Relaxed point defects in Y3CaGaZnSe8 (Pmn21)

Each is one defect in a periodic cell, named by the atoms that it adds and removes. Nearby atoms may have rearranged, and its site needn't be the most stable one. Unless it was free, the lattice is the bulk crystal's, which may come from another functional.

One Se vacancy (Ca4Ga4Se31Y12Zn4, charge +2), relaxed in r2SCAN+rVV10:
55
Lattice="-8.2446 0 6.5813 -8.2446 0 -6.5813 0 -14.1826 0" pbc="T T T"
Zn -8.238 -9.343 -5.952
Se -8.239 -11.616 -4.957
Se -10.115 -1.233 -4.98
Se -10.181 -8.196 -4.898
Se -6.278 -8.197 -4.934
Se -8.206 -4.567 -4.934
Ga -8.863 -2.682 -3.694
Y -6.208 -10.599 -3.358
Y -10.282 -10.607 -3.347
Y -8.213 -6.975 -3.212
Zn -4.142 -4.859 -2.666
Zn -12.242 -4.838 -2.674
Se -8.241 -9.383 -1.784
Se -14.204 -6.115 -1.767
Se -10.453 -12.925 -1.69
Se -6.034 -12.921 -1.693
Se -2.151 -5.956 -1.66
Se -4.188 -2.562 -1.723
Se -14.259 -12.914 -1.621
Se -2.213 -12.777 -1.597
Se -12.357 -9.607 -1.615
Se -4.156 -9.556 -1.635
Se -6.07 -5.979 -1.594
Se -10.328 -5.922 -1.574
Se -12.378 -2.576 -1.639
Se -8.249 -2.307 -1.52
Ga -12.326 -11.86 -0.645
Ga -4.198 -11.786 -0.632
Y -14.411 -3.871 -0.298
Y -2.105 -3.562 -0.184
Ca -8.263 -13.88 -0.037
Y -6.135 -3.629 0.001
Y -12.309 -7.315 0.057
Y -4.091 -7.268 0.066
Y -10.362 -3.572 0.063
Zn -8.193 -9.377 0.61
Se -12.467 -4.812 1.5
Se -4.034 -4.79 1.508
Se -10.162 -8.194 1.625
Se -6.314 -1.258 1.573
Se -12.358 -11.878 1.731
Se -4.15 -11.842 1.731
Se -8.257 -11.602 1.656
Se -6.267 -8.225 1.652
Se -8.235 -4.546 1.738
Se -10.133 -1.253 1.682
Ga -8.186 -2.27 2.658
Y -10.286 -10.537 3.233
Ca -4.16 -0.205 3.242
Y -6.227 -10.596 3.27
Y -8.246 -6.951 3.285
Ca -12.192 -0.128 3.365
Se -8.255 -9.32 4.81
Se -8.161 -2.256 5.071
Ca -8.3 -13.809 6.434

One Se vacancy (Ca4Ga4Se31Y12Zn4, charge -2), relaxed in r2SCAN+rVV10:
55
Lattice="-8.2446 0 6.5813 -8.2446 0 -6.5813 0 -14.1826 0" pbc="T T T"
Ca -8.237 -13.8 -6.557
Zn -8.238 -9.999 -5.66
Se -6.256 -8.208 -4.995
Se -10.146 -1.246 -4.951
Se -8.243 -4.573 -4.923
Se -6.334 -1.247 -4.949
Ga -8.242 -2.322 -3.939
Y -10.24 -10.56 -3.451
Y -6.249 -10.568 -3.444
Y -8.242 -7.061 -3.371
Zn -12.353 -4.815 -2.661
Zn -4.138 -4.814 -2.662
Se -10.344 -12.895 -1.802
Se -6.128 -12.895 -1.777
Se -8.246 -9.383 -1.794
Se -12.281 -9.591 -1.67
Se -4.21 -9.587 -1.661
Se -10.383 -5.952 -1.657
Se -6.103 -5.958 -1.654
Se -12.344 -2.541 -1.661
Se -4.147 -2.541 -1.661
Se -14.281 -12.874 -1.634
Se -2.205 -12.874 -1.621
Se -14.324 -5.927 -1.622
Se -2.166 -5.92 -1.626
Se -8.244 -2.335 -1.558
Ga -12.263 -11.867 -0.659
Ga -4.214 -11.855 -0.661
Ca -8.248 -13.925 -0.058
Y -14.393 -3.555 -0.055
Y -2.096 -3.554 -0.054
Y -12.353 -7.304 0.007
Y -4.131 -7.299 0.01
Y -10.322 -3.612 -0.041
Y -6.167 -3.615 -0.043
Zn -8.245 -9.345 0.629
Se -12.369 -4.83 1.503
Se -4.118 -4.828 1.506
Se -8.246 -11.599 1.622
Se -1.969 -8.198 1.569
Se -10.159 -1.289 1.629
Se -6.328 -1.291 1.626
Se -10.196 -8.181 1.695
Se -6.297 -8.184 1.69
Se -8.244 -4.606 1.721
Se -12.348 -11.808 1.777
Se -4.139 -11.811 1.763
Ga -8.242 -2.329 2.653
Ca -4.135 -0.151 3.249
Y -10.278 -10.585 3.28
Y -6.217 -10.584 3.279
Ca -12.349 -0.148 3.256
Y -8.246 -7.053 3.419
Se -8.245 -9.421 4.935
Se -8.244 -2.229 5.045

One Se vacancy (Ca4Ga4Se31Y12Zn4, charge +1, atomic moments summing to 0.5 μB), relaxed in r2SCAN+rVV10:
55
Lattice="-8.2446 0 6.5813 -8.2446 0 -6.5813 0 -14.1826 0" pbc="T T T"
Zn -8.244 -9.349 -5.95
Se -8.272 -4.609 -4.95
Se -10.109 -1.249 -4.961
Se -8.242 -11.62 -4.948
Se -10.195 -8.209 -4.902
Se -6.281 -8.213 -4.925
Ga -8.184 -2.332 -3.983
Y -10.284 -10.604 -3.333
Y -6.217 -10.596 -3.338
Y -8.228 -6.93 -3.235
Zn -4.135 -4.858 -2.665
Zn -12.279 -4.788 -2.671
Se -8.248 -9.358 -1.777
Se -10.443 -12.909 -1.661
Se -6.028 -12.919 -1.678
Se -14.239 -6.073 -1.73
Se -4.177 -2.567 -1.72
Se -14.271 -12.938 -1.614
Se -2.2 -12.806 -1.621
Se -12.377 -9.614 -1.609
Se -4.144 -9.568 -1.622
Se -6.079 -5.976 -1.604
Se -2.161 -5.95 -1.633
Se -10.381 -5.948 -1.603
Se -12.448 -2.557 -1.599
Se -8.272 -2.338 -1.583
Ga -12.347 -11.872 -0.642
Ga -4.167 -11.808 -0.632
Y -14.464 -3.846 -0.183
Y -2.128 -3.544 -0.075
Ca -8.24 -13.962 -0.048
Y -10.361 -3.562 -0.027
Y -6.185 -3.572 -0.048
Y -12.325 -7.301 0.055
Y -4.111 -7.248 0.067
Zn -8.197 -9.392 0.622
Se -12.428 -4.821 1.502
Se -4.122 -4.794 1.513
Se -8.263 -11.631 1.642
Se -10.171 -8.203 1.633
Se -6.317 -1.27 1.632
Se -12.374 -11.877 1.736
Se -4.143 -11.853 1.737
Se -6.276 -8.239 1.672
Se -8.261 -4.554 1.704
Se -10.144 -1.273 1.663
Ga -8.212 -2.296 2.67
Y -10.287 -10.555 3.227
Y -6.235 -10.626 3.271
Y -8.256 -6.931 3.304
Ca -12.226 -0.156 3.342
Ca -4.109 -0.23 3.254
Se -8.26 -9.333 4.807
Se -8.206 -2.294 5.073
Ca -8.32 -13.885 6.494

One Se vacancy (Ca4Ga4Se31Y12Zn4, charge -1, atomic moments summing to 0.6 μB), relaxed in r2SCAN+rVV10:
55
Lattice="-8.2446 0 6.5813 -8.2446 0 -6.5813 0 -14.1826 0" pbc="T T T"
Ca -8.241 -13.819 -6.563
Zn -8.242 -10.032 -5.702
Se -10.192 -8.225 -4.995
Se -6.289 -8.232 -4.991
Se -8.243 -4.565 -4.926
Se -10.142 -1.235 -4.949
Se -6.341 -1.236 -4.949
Ga -8.242 -2.318 -3.94
Y -10.251 -10.561 -3.435
Y -6.235 -10.564 -3.433
Y -8.241 -7.003 -3.347
Zn -12.351 -4.826 -2.656
Zn -4.138 -4.825 -2.656
Se -10.383 -12.884 -1.763
Se -6.099 -12.884 -1.754
Se -8.244 -9.376 -1.803
Se -12.294 -9.575 -1.676
Se -4.194 -9.576 -1.671
Se -12.342 -2.552 -1.666
Se -4.15 -2.551 -1.665
Se -14.266 -12.87 -1.628
Se -2.219 -12.87 -1.622
Se -10.393 -5.971 -1.642
Se -6.093 -5.976 -1.639
Se -14.319 -5.941 -1.615
Se -2.168 -5.934 -1.619
Se -8.244 -2.336 -1.562
Ga -12.285 -11.834 -0.677
Ga -4.198 -11.833 -0.675
Ca -8.246 -13.945 -0.052
Y -14.391 -3.548 -0.057
Y -2.096 -3.546 -0.058
Y -12.365 -7.282 0.049
Y -4.116 -7.282 0.049
Y -10.322 -3.61 -0.042
Y -6.166 -3.612 -0.04
Zn -8.244 -9.343 0.622
Se -12.373 -4.822 1.512
Se -4.113 -4.821 1.512
Se -8.245 -11.604 1.616
Se -10.157 -1.29 1.628
Se -6.332 -1.29 1.626
Se -12.348 -11.821 1.73
Se -4.137 -11.821 1.728
Se -10.19 -8.191 1.689
Se -6.299 -8.193 1.685
Se -8.244 -4.606 1.717
Ga -8.244 -2.331 2.651
Ca -12.348 -0.181 3.247
Ca -4.138 -0.183 3.243
Y -10.261 -10.585 3.27
Y -6.228 -10.583 3.269
Y -8.243 -7.012 3.418
Se -8.244 -9.412 4.918
Se -8.243 -2.231 5.039

One Ca vacancy (Ca3Ga4Se32Y12Zn4, charge -2), relaxed in r2SCAN+rVV10:
55
Lattice="-8.2446 0 6.5813 -8.2446 0 -6.5813 0 -14.1826 0" pbc="T T T"
Zn -8.244 -9.359 -5.953
Se -8.246 -11.614 -4.951
Se -10.202 -8.228 -4.905
Se -6.285 -8.232 -4.908
Se -8.244 -4.612 -4.931
Se -10.156 -1.316 -4.917
Se -6.334 -1.315 -4.919
Ga -8.245 -2.372 -3.868
Y -10.279 -10.663 -3.275
Y -6.211 -10.664 -3.277
Y -8.242 -6.93 -3.242
Zn -12.363 -4.816 -2.664
Zn -4.124 -4.816 -2.665
Se -8.244 -9.332 -1.77
Se -14.32 -12.876 -1.651
Se -2.171 -12.876 -1.651
Se -12.419 -9.574 -1.662
Se -4.071 -9.573 -1.664
Se -12.373 -2.563 -1.665
Se -4.121 -2.564 -1.664
Se -10.435 -12.903 -1.607
Se -6.057 -12.901 -1.606
Se -14.326 -5.968 -1.629
Se -6.075 -5.953 -1.62
Se -2.16 -5.964 -1.632
Se -10.411 -5.948 -1.622
Se -8.244 -2.251 -1.527
Ga -12.348 -11.856 -0.699
Ga -4.143 -11.854 -0.699
Y -12.366 -7.266 0.032
Y -4.116 -7.266 0.032
Y -14.391 -3.57 -0.044
Y -2.098 -3.569 -0.045
Y -10.308 -3.491 -0.027
Y -6.182 -3.494 -0.025
Zn -8.243 -9.425 0.645
Se -8.246 -11.683 1.541
Se -12.363 -4.847 1.506
Se -4.125 -4.848 1.507
Se -10.195 -8.206 1.648
Se -6.291 -8.21 1.646
Se -12.391 -11.82 1.697
Se -4.098 -11.819 1.697
Se -8.247 -4.582 1.671
Se -10.201 -1.293 1.67
Se -6.292 -1.293 1.669
Ga -8.246 -2.248 2.604
Y -10.22 -10.651 3.166
Y -6.269 -10.652 3.166
Y -8.241 -6.917 3.31
Ca -12.368 -0.178 3.268
Ca -4.124 -0.178 3.266
Se -8.244 -9.342 4.79
Se -8.245 -2.353 5.019
Ca -8.246 -13.991 6.567

One Ca vacancy (Ca3Ga4Se32Y12Zn4, charge -1, atomic moments summing to 0.6 μB), relaxed in r2SCAN+rVV10:
55
Lattice="-8.2446 0 6.5813 -8.2446 0 -6.5813 0 -14.1826 0" pbc="T T T"
Zn -8.244 -9.371 -5.958
Se -8.246 -11.613 -4.93
Se -10.199 -8.23 -4.91
Se -6.288 -8.234 -4.913
Se -8.244 -4.597 -4.914
Se -10.156 -1.301 -4.914
Se -6.333 -1.302 -4.915
Ga -8.244 -2.351 -3.872
Y -10.275 -10.634 -3.27
Y -6.213 -10.636 -3.272
Y -8.241 -6.933 -3.253
Ca -4.137 -0.175 -3.303
Zn -12.371 -4.828 -2.669
Zn -4.117 -4.827 -2.669
Se -8.243 -9.325 -1.757
Se -14.325 -12.885 -1.664
Se -2.165 -12.886 -1.665
Se -12.425 -9.579 -1.655
Se -4.062 -9.579 -1.656
Se -12.383 -2.566 -1.683
Se -4.112 -2.566 -1.681
Se -10.44 -12.903 -1.572
Se -6.052 -12.902 -1.571
Se -14.33 -5.964 -1.619
Se -10.419 -5.967 -1.637
Se -6.068 -5.973 -1.636
Se -2.158 -5.959 -1.623
Se -8.245 -2.223 -1.516
Ga -12.377 -11.853 -0.691
Ga -4.113 -11.853 -0.692
Y -10.303 -3.539 -0.082
Y -6.189 -3.544 -0.081
Y -12.37 -7.269 0.041
Y -4.112 -7.27 0.041
Y -14.396 -3.569 -0.039
Y -2.095 -3.568 -0.039
Zn -8.243 -9.417 0.659
Se -8.245 -11.693 1.526
Se -12.349 -4.826 1.5
Se -4.14 -4.829 1.5
Se -12.405 -11.83 1.711
Se -4.083 -11.827 1.711
Se -10.198 -8.202 1.654
Se -6.289 -8.205 1.651
Se -8.247 -4.578 1.665
Se -10.192 -1.289 1.653
Se -6.299 -1.291 1.654
Ga -8.247 -2.276 2.611
Y -10.221 -10.647 3.161
Y -6.268 -10.646 3.161
Y -8.242 -6.925 3.322
Ca -4.109 -0.173 3.276
Se -8.244 -9.354 4.788
Se -8.246 -2.331 5.013
Ca -8.245 -13.971 6.574

One Y vacancy (Ca4Ga4Se32Y11Zn4, charge -3), loosely relaxed in r2SCAN+rVV10:
55
Lattice="-8.2446 0 6.5813 -8.2446 0 -6.5813 0 -14.1826 0" pbc="T T T"
Zn -8.244 -9.264 -5.889
Se -8.245 -11.613 -4.95
Se -8.245 -4.619 -4.867
Se -10.158 -1.247 -4.933
Se -6.335 -1.245 -4.934
Ga -8.246 -2.393 -3.978
Y -10.227 -10.478 -3.344
Y -6.264 -10.477 -3.343
Zn -12.345 -4.828 -2.585
Zn -4.144 -4.828 -2.586
Se -8.246 -9.292 -1.807
Se -10.467 -12.89 -1.676
Se -6.025 -12.889 -1.675
Se -2.205 -12.888 -1.651
Se -14.288 -12.887 -1.65
Se -12.368 -9.594 -1.634
Se -4.121 -9.594 -1.633
Se -10.446 -5.997 -1.642
Se -6.042 -5.996 -1.64
Se -14.388 -5.931 -1.628
Se -2.102 -5.928 -1.63
Se -12.422 -2.528 -1.619
Se -4.071 -2.529 -1.619
Se -8.246 -2.33 -1.584
Ga -12.357 -11.835 -0.644
Ga -4.135 -11.836 -0.644
Ca -8.247 -13.972 -0.077
Y -10.355 -3.679 -0.129
Y -6.136 -3.678 -0.127
Y -12.382 -7.212 0.033
Y -4.107 -7.212 0.035
Y -14.452 -3.6 0.034
Y -2.038 -3.6 0.032
Zn -8.246 -9.427 0.54
Se -14.444 -8.274 1.568
Se -2.045 -8.275 1.569
Se -10.19 -8.242 1.643
Se -6.301 -8.245 1.639
Se -12.361 -4.798 1.564
Se -4.128 -4.798 1.566
Se -10.166 -1.309 1.6
Se -6.328 -1.308 1.6
Se -12.374 -11.866 1.734
Se -4.117 -11.868 1.734
Se -8.247 -11.665 1.655
Se -8.245 -4.592 1.658
Ga -8.247 -2.328 2.618
Y -10.282 -10.591 3.235
Y -6.208 -10.592 3.233
Y -8.244 -6.954 3.311
Ca -12.351 -0.222 3.25
Ca -4.143 -0.222 3.251
Se -8.244 -9.365 4.806
Se -8.246 -2.31 5.008
Ca -8.247 -13.942 6.556

One Y vacancy (Ca4Ga4Se32Y11Zn4, charge -2, atomic moments summing to 0.6 μB), loosely relaxed in r2SCAN+rVV10:
55
Lattice="-8.2446 0 6.5813 -8.2446 0 -6.5813 0 -14.1826 0" pbc="T T T"
Zn -8.243 -9.233 -5.875
Se -8.246 -11.584 -4.971
Se -10.282 -8.242 -4.951
Se -8.245 -4.621 -4.865
Se -10.158 -1.247 -4.937
Se -6.335 -1.247 -4.938
Ga -8.246 -2.389 -3.981
Y -10.233 -10.535 -3.321
Y -6.255 -10.534 -3.323
Zn -12.371 -4.829 -2.598
Zn -4.124 -4.831 -2.595
Se -8.244 -9.32 -1.812
Se -14.293 -12.884 -1.661
Se -10.475 -12.9 -1.663
Se -6.017 -12.899 -1.664
Se -2.199 -12.885 -1.663
Se -10.451 -6.004 -1.677
Se -6.042 -6.004 -1.668
Se -12.382 -9.594 -1.625
Se -4.107 -9.595 -1.621
Se -14.385 -5.945 -1.615
Se -2.106 -5.943 -1.616
Se -12.425 -2.542 -1.632
Se -4.068 -2.542 -1.632
Se -8.246 -2.331 -1.586
Ga -12.371 -11.845 -0.641
Ga -4.121 -11.847 -0.641
Ca -8.246 -13.98 -0.068
Y -10.352 -3.656 -0.133
Y -6.139 -3.654 -0.131
Y -12.362 -7.212 0.01
Y -4.127 -7.211 0.013
Y -14.452 -3.597 0.036
Y -2.037 -3.595 0.034
Zn -8.246 -9.384 0.558
Se -8.248 -11.634 1.627
Se -14.446 -8.247 1.625
Se -10.192 -8.225 1.641
Se -6.299 -8.229 1.64
Se -12.348 -4.812 1.553
Se -4.142 -4.811 1.551
Se -8.246 -4.595 1.638
Se -10.164 -1.315 1.597
Se -6.33 -1.313 1.599
Se -12.374 -11.858 1.738
Se -4.116 -11.858 1.739
Ga -8.247 -2.338 2.622
Y -10.277 -10.587 3.233
Y -6.214 -10.589 3.231
Ca -12.35 -0.231 3.245
Ca -4.144 -0.231 3.247
Y -8.244 -6.93 3.313
Se -8.245 -9.346 4.825
Se -8.245 -2.322 5.008
Ca -8.247 -13.95 6.55

One Zn vacancy (Ca4Ga4Se32Y12Zn3, charge -2), loosely relaxed in r2SCAN+rVV10:
55
Lattice="-8.2446 0 6.5813 -8.2446 0 -6.5813 0 -14.1826 0" pbc="T T T"
Se -10.172 -1.311 -4.952
Se -6.32 -1.312 -4.953
Se -8.247 -11.734 -4.861
Se -10.291 -8.167 -4.855
Se -6.197 -8.166 -4.853
Se -8.246 -4.591 -4.936
Ga -8.246 -2.342 -3.953
Y -6.256 -10.581 -3.451
Y -10.234 -10.582 -3.449
Y -8.247 -7.017 -3.343
Zn -12.322 -4.853 -2.646
Zn -4.173 -4.856 -2.645
Se -8.246 -9.363 -1.781
Se -14.279 -12.907 -1.655
Se -10.464 -12.879 -1.671
Se -6.028 -12.877 -1.67
Se -2.213 -12.908 -1.654
Se -2.175 -5.954 -1.651
Se -12.358 -2.562 -1.675
Se -4.138 -2.563 -1.675
Se -12.336 -9.597 -1.635
Se -4.153 -9.598 -1.633
Se -14.315 -5.959 -1.647
Se -10.382 -5.969 -1.6
Se -6.108 -5.976 -1.597
Se -8.245 -2.335 -1.572
Ga -12.366 -11.837 -0.649
Ga -4.126 -11.837 -0.649
Ca -8.246 -13.938 -0.078
Y -14.391 -3.59 -0.068
Y -10.336 -3.605 -0.05
Y -6.157 -3.608 -0.05
Y -2.1 -3.588 -0.07
Ca -0.001 -13.914 0
Y -12.425 -7.295 0.086
Y -4.062 -7.294 0.085
Zn -8.244 -9.366 0.622
Se -12.37 -4.808 1.521
Se -4.121 -4.808 1.52
Se -8.247 -11.628 1.624
Se -10.2 -8.21 1.643
Se -6.289 -8.21 1.639
Se -10.154 -1.282 1.624
Se -6.336 -1.283 1.621
Se -12.316 -11.836 1.729
Se -4.174 -11.837 1.73
Se -8.245 -4.603 1.688
Ga -8.245 -2.337 2.632
Ca -12.371 -0.19 3.244
Ca -4.122 -0.191 3.244
Y -10.216 -10.55 3.307
Y -6.274 -10.549 3.305
Y -8.244 -7.035 3.369
Se -8.245 -9.346 4.864
Se -8.245 -2.312 5.015

One Zn vacancy (Ca4Ga4Se32Y12Zn3, charge -1, atomic moments summing to 0.6 μB), loosely relaxed in r2SCAN+rVV10:
55
Lattice="-8.2446 0 6.5813 -8.2446 0 -6.5813 0 -14.1826 0" pbc="T T T"
Se -10.159 -1.283 -4.953
Se -6.334 -1.284 -4.953
Se -8.243 -11.611 -4.923
Se -10.271 -8.208 -4.859
Se -6.217 -8.212 -4.86
Se -8.247 -4.592 -4.933
Ga -8.247 -2.34 -3.955
Y -10.28 -10.571 -3.37
Y -6.208 -10.574 -3.368
Y -8.245 -6.978 -3.295
Zn -12.363 -4.835 -2.663
Zn -4.126 -4.836 -2.663
Se -8.245 -9.358 -1.774
Se -14.275 -12.903 -1.651
Se -10.458 -12.89 -1.668
Se -6.034 -12.891 -1.665
Se -2.217 -12.905 -1.651
Se -12.359 -2.563 -1.678
Se -4.138 -2.563 -1.678
Se -12.366 -9.596 -1.613
Se -4.123 -9.596 -1.612
Se -14.322 -5.96 -1.631
Se -10.415 -5.982 -1.643
Se -6.073 -5.989 -1.643
Se -2.166 -5.955 -1.634
Se -8.247 -2.345 -1.575
Ga -12.367 -11.845 -0.637
Ga -4.124 -11.845 -0.637
Ca -8.247 -13.959 -0.059
Y -14.394 -3.578 -0.066
Y -10.336 -3.605 -0.058
Y -6.158 -3.608 -0.058
Y -2.099 -3.576 -0.068
Y -12.402 -7.285 0.068
Y -4.082 -7.285 0.07
Zn -8.244 -9.363 0.629
Se -12.369 -4.82 1.508
Se -4.122 -4.82 1.508
Se -8.247 -11.63 1.615
Se -10.204 -8.21 1.644
Se -6.286 -8.21 1.642
Se -10.162 -1.301 1.622
Se -6.331 -1.302 1.62
Se -12.329 -11.836 1.738
Se -4.162 -11.836 1.738
Se -8.247 -4.62 1.669
Ga -8.246 -2.355 2.624
Ca -12.367 -0.201 3.24
Ca -4.128 -0.201 3.24
Y -10.207 -10.554 3.296
Y -6.283 -10.554 3.293
Y -8.244 -7.031 3.374
Se -8.244 -9.354 4.872
Se -8.246 -2.32 5.006
Ca -8.246 -13.921 6.543

One Ga vacancy (Ca4Ga3Se32Y12Zn4, charge -3), relaxed in r2SCAN+rVV10:
55
Lattice="-8.2446 0 6.5813 -8.2446 0 -6.5813 0 -14.1826 0" pbc="T T T"
Ca -8.243 -14.093 -6.484
Zn -8.244 -9.359 -5.951
Se -8.242 -4.714 -5.013
Se -8.247 -11.613 -4.946
Se -10.22 -8.254 -4.927
Se -6.264 -8.262 -4.928
Y -10.265 -10.605 -3.313
Y -6.224 -10.61 -3.314
Y -8.239 -6.819 -3.349
Zn -12.372 -4.824 -2.664
Zn -4.113 -4.822 -2.664
Se -8.243 -9.316 -1.787
Se -14.319 -12.878 -1.676
Se -2.17 -12.879 -1.676
Se -12.402 -2.604 -1.667
Se -4.084 -2.603 -1.665
Se -10.462 -12.88 -1.617
Se -6.028 -12.882 -1.615
Se -12.381 -9.594 -1.622
Se -4.108 -9.596 -1.622
Se -14.323 -5.956 -1.605
Se -10.414 -6.003 -1.642
Se -6.072 -6 -1.64
Se -2.163 -5.952 -1.608
Se -8.243 -2.396 -1.611
Ga -12.413 -11.869 -0.649
Ga -4.076 -11.87 -0.649
Ca -8.246 -14.13 -0.085
Y -10.254 -3.515 -0.144
Y -6.231 -3.511 -0.143
Y -12.375 -7.207 0.025
Y -4.109 -7.208 0.024
Y -14.42 -3.47 0.15
Y -2.064 -3.47 0.151
Zn -8.244 -9.359 0.626
Se -12.29 -4.843 1.511
Se -4.195 -4.843 1.511
Se -14.4 -1.174 1.517
Se -2.085 -1.176 1.519
Se -8.246 -11.645 1.59
Se -12.369 -11.815 1.734
Se -4.118 -11.815 1.734
Se -10.19 -8.207 1.668
Se -6.295 -8.211 1.664
Se -8.242 -4.609 1.672
Se -10.163 -1.301 1.679
Se -6.328 -1.297 1.679
Ga -8.244 -2.351 2.67
Y -10.265 -10.609 3.225
Y -6.223 -10.611 3.223
Ca -12.422 -0.265 3.229
Ca -4.066 -0.266 3.229
Y -8.241 -6.875 3.382
Se -8.243 -9.352 4.797
Se -8.243 -2.368 5.039

One Ga vacancy (Ca4Ga3Se32Y12Zn4, charge -2, atomic moments summing to 0.6 μB), relaxed in r2SCAN+rVV10:
55
Lattice="-8.2446 0 6.5813 -8.2446 0 -6.5813 0 -14.1826 0" pbc="T T T"
Ca -8.246 -14.037 -6.566
Zn -8.244 -9.36 -5.951
Se -8.247 -11.618 -4.946
Se -10.213 -8.239 -4.927
Se -6.271 -8.247 -4.929
Se -8.24 -4.633 -4.942
Y -10.263 -10.591 -3.315
Y -6.226 -10.596 -3.316
Y -8.238 -6.814 -3.337
Zn -12.37 -4.813 -2.663
Zn -4.117 -4.809 -2.663
Se -8.243 -9.303 -1.788
Se -14.295 -12.892 -1.661
Se -2.193 -12.891 -1.662
Se -10.453 -12.88 -1.627
Se -6.036 -12.881 -1.625
Se -12.382 -9.591 -1.622
Se -4.108 -9.592 -1.621
Se -14.313 -5.975 -1.617
Se -10.42 -5.987 -1.64
Se -6.066 -5.984 -1.638
Se -2.175 -5.97 -1.622
Se -12.413 -2.577 -1.64
Se -4.073 -2.574 -1.637
Se -8.243 -2.376 -1.627
Ga -12.389 -11.855 -0.646
Ga -4.1 -11.856 -0.646
Ca -8.246 -14.115 -0.078
Y -10.243 -3.512 -0.137
Y -6.242 -3.508 -0.134
Y -12.361 -7.22 0.04
Y -4.123 -7.221 0.038
Y -14.44 -3.571 0.086
Y -2.043 -3.572 0.088
Zn -8.244 -9.374 0.621
Se -12.298 -4.831 1.51
Se -4.187 -4.832 1.511
Se -14.461 -1.192 1.518
Se -2.024 -1.194 1.518
Se -8.246 -11.651 1.6
Se -12.374 -11.833 1.736
Se -4.114 -11.833 1.736
Se -10.189 -8.219 1.667
Se -6.296 -8.225 1.664
Se -8.241 -4.61 1.674
Se -10.168 -1.296 1.683
Se -6.324 -1.291 1.684
Ga -8.245 -2.352 2.662
Y -10.265 -10.614 3.23
Y -6.223 -10.617 3.228
Ca -12.404 -0.251 3.253
Ca -4.082 -0.253 3.251
Y -8.241 -6.894 3.364
Se -8.243 -9.359 4.798
Se -8.243 -2.375 5.032

One interstitial Se atom (Ca4Ga4Se33Y12Zn4, charge -2), relaxed in r2SCAN+rVV10:
57
Lattice="-8.2446 0 6.5813 -8.2446 0 -6.5813 0 -14.1826 0" pbc="T T T"
Zn -8.584 -9.451 -6.045
Se -6.719 -8.138 -5.247
Se -6.318 -1.32 -4.995
Se -8.168 -11.597 -4.913
Se -8.259 -4.568 -4.921
Se -10.166 -1.279 -4.897
Ga -8.223 -2.318 -3.934
Y -6.026 -10.267 -3.357
Y -10.257 -10.668 -3.347
Y -8.398 -6.952 -3.338
Ca -12.369 -0.284 -3.178
Zn -12.369 -4.995 -2.751
Zn -4.121 -4.764 -2.663
Se -8.212 -9.34 -1.853
Se -6.09 -12.966 -1.741
Se -6.204 -5.821 -1.706
Se -12.368 -2.704 -1.744
Se -14.293 -12.913 -1.586
Se -10.444 -12.913 -1.587
Se -12.368 -9.588 -1.602
Se -14.273 -6.058 -1.592
Se -10.463 -6.058 -1.597
Se -4.122 -2.496 -1.636
Se -8.242 -2.313 -1.556
Se -4.12 -10.079 -1.173
Ga -12.368 -11.812 -0.633
Ga -4.122 -12.333 -0.521
Y -4.117 -7.375 -0.465
Y -14.407 -3.642 -0.103
Y -10.326 -3.642 -0.105
Ca -8.209 -13.924 -0.006
Ca -0.04 -13.926 -0.005
Y -6.127 -3.562 -0.024
Y -2.116 -3.563 -0.024
Y -12.366 -7.38 0.399
Zn -7.904 -9.449 0.537
Se -9.771 -8.139 1.337
Se -4.122 -4.983 1.399
Se -12.365 -4.749 1.514
Se -6.048 -8.286 1.647
Se -2.192 -8.284 1.648
Se -10.172 -1.322 1.586
Se -12.369 -11.835 1.733
Se -8.324 -11.596 1.667
Se -8.228 -4.568 1.659
Se -6.325 -1.277 1.683
Se -4.122 -12.082 1.863
Ga -8.267 -2.318 2.647
Y -6.233 -10.669 3.234
Y -10.466 -10.268 3.225
Se -12.37 -8.123 3.179
Y -8.086 -6.955 3.237
Ca -12.367 -0.197 3.198
Se -8.278 -9.338 4.727
Se -10.399 -12.966 4.838
Se -10.282 -5.818 4.872
Se -8.247 -2.313 5.026

One interstitial Se atom (Ca4Ga4Se33Y12Zn4, charge -1, atomic moments summing to 0.7 μB), relaxed in r2SCAN+rVV10:
57
Lattice="-8.2446 0 6.5813 -8.2446 0 -6.5813 0 -14.1826 0" pbc="T T T"
Zn -8.555 -9.421 -6.021
Se -6.691 -8.084 -5.21
Se -6.35 -1.285 -4.961
Se -8.167 -11.593 -4.943
Se -8.261 -4.577 -4.91
Se -10.184 -1.283 -4.921
Se -10.397 -8.288 -4.835
Ga -8.252 -2.323 -3.94
Y -6.031 -10.322 -3.468
Y -10.235 -10.704 -3.317
Y -8.356 -6.937 -3.279
Ca -12.384 -0.27 -3.258
Zn -12.378 -4.859 -2.698
Zn -4.115 -4.842 -2.664
Se -6.103 -12.886 -1.758
Se -8.173 -9.369 -1.844
Se -2.203 -12.898 -1.706
Se -6.116 -5.974 -1.667
Se -12.374 -2.608 -1.672
Se -4.136 -2.573 -1.659
Se -10.445 -12.96 -1.613
Se -14.299 -12.946 -1.605
Se -12.355 -9.645 -1.601
Se -14.303 -5.975 -1.624
Se -10.459 -5.98 -1.631
Se -2.097 -5.916 -1.634
Se -8.247 -2.35 -1.563
Se -4.159 -9.882 -1.263
Ga -4.175 -12.149 -0.551
Ga -12.366 -11.887 -0.637
Y -4.108 -7.312 -0.101
Y -14.409 -3.59 -0.052
Y -10.342 -3.597 -0.052
Y -6.154 -3.609 -0.052
Ca -8.195 -13.966 -0.042
Ca -0.058 -13.937 -0.023
Y -2.104 -3.565 -0.034
Y -12.381 -7.326 0.154
Zn -7.901 -9.539 0.533
Se -9.779 -8.095 1.307
Se -4.127 -4.898 1.471
Se -12.374 -4.784 1.513
Se -10.153 -1.29 1.622
Se -6.31 -1.312 1.639
Se -12.36 -11.945 1.723
Se -8.294 -11.652 1.672
Se -6.143 -8.283 1.714
Se -8.243 -4.583 1.671
Se -4.133 -12 1.833
Ga -8.247 -2.324 2.64
Se -12.138 -8.226 2.764
Y -10.415 -10.419 3.192
Y -6.239 -10.678 3.286
Y -8.148 -6.925 3.319
Ca -12.38 -0.236 3.256
Se -8.311 -9.35 4.745
Se -8.252 -2.321 5.02
